Crystal record: Fr2NaTlF6 (Fm-3m)

This crystal was modelled from Fr2NaInF6 (Fm-3m; itself a constructed crystal) by replacing In by Tl.

Method
Structure relaxed by HSE06 in our DFT code. Also run on that structure: the hybrid RS-DDH+SOC (our DFT code). Relaxed separately: r2SCAN (our DFT code) and r2SCAN+D4+SOC (our DFT code).

Computing times, on virtual CPUs of a shared AMD EPYC server
Method | k-points | One run
HSE06 (our DFT code) | 5×5×5 | 34 s on 4 CPUs
r2SCAN (our DFT code) | 5×5×5 | 23 s on 1 CPU
r2SCAN+D4+SOC (our DFT code) | 5×5×5 | 45 s on 1 CPU
mTASK (VASP) | 5×5×5 | not given
RS-DDH+SOC (our DFT code) | 3×3×3 | 3.6 min on 4 CPUs
HSE06+BSE (VASP) | 4×4×4 | not given
One run is the wall time to compute the 10-atom cell from scratch, at fixed geometry with those k-points, plus any analysis of its bands, orbitals and charges, which differs between methods. One run of RS-DDH+SOC (our DFT code) leaves out the run for its permittivity. The time of a method with +BSE in its name includes its semilocal bands and screening, but not the run whose gap it borrows.

RS-DDH is a range-separated dielectric-dependent hybrid on PBE, with a quarter of exact exchange within the Thomas-Fermi range and a share 1/ε∞ beyond it. By the cell's electronic permittivity in r2SCAN, 1/ε∞ is 41.2%.

Properties
Property | HSE06 | r2SCAN | r2SCAN+D4+SOC | RS-DDH+SOC
Band gap (eV) | 5.56 | 4.27 | 3.89 | 7.32
Formation energy (eV/atom) | −2.489 | −2.651 | −2.667 | n/a
Volume per atom (Å³) | 19.40 | 18.88 | 18.65 | n/a
Harmonic-mean electron mass (m_e) | n/a | 0.671 | 0.660 | n/a
Harmonic-mean hole mass (m_e) | n/a | n/a | 1.32 | n/a
Highest TO phonon at Γ (cm⁻¹) | 446 | 440 | n/a | n/a

In HSE06 the gap is direct. mTASK in the program VASP disagrees on the harmonic-mean electron mass, giving 1.285 m_e. Excitons were added by the Bethe-Salpeter equation (HSE06+BSE, in VASP), on PBEsol bands moved rigidly to the gap of HSE06. In tests, such excitons' binding energies lay up to 35% above those of published calculations. The ions are held still. In a polar crystal their screening weakens the real binding, at times severalfold if it is well under 1 eV. The equation's k-mesh and limited bands can put its refractive index 5% off, or 10% near the absorption edge. HSE06's gap is often 1 to 3 eV too narrow in a wide-gap crystal, and about 1 eV in a thin film, which puts the excitons too low by as much, and an index up to 15% too high. In HSE06+BSE, the lowest direct exciton's binding energy is 1.82 eV, the lowest bright exciton's energy is 4.03 eV and the mean refractive index at 589 nm is 1.68. The binding energy counts from the smallest direct gap, and that exciton is dark or weak.

Stability
At 0 K, HSE06 finds no imaginary vibration at the zone centre.

Structure
The crystal is cubic, Fm-3m (No. 225), with a = 9.189 Å. Its sites are F 24e (0, 0, 0.263); Na 4a (0, 0, 0); Tl 4b (0, 0, 1/2); Fr 8c (1/4, 1/4, 1/4). Na has 6 F at 2.42 Å; Tl has 6 F at 2.18 Å.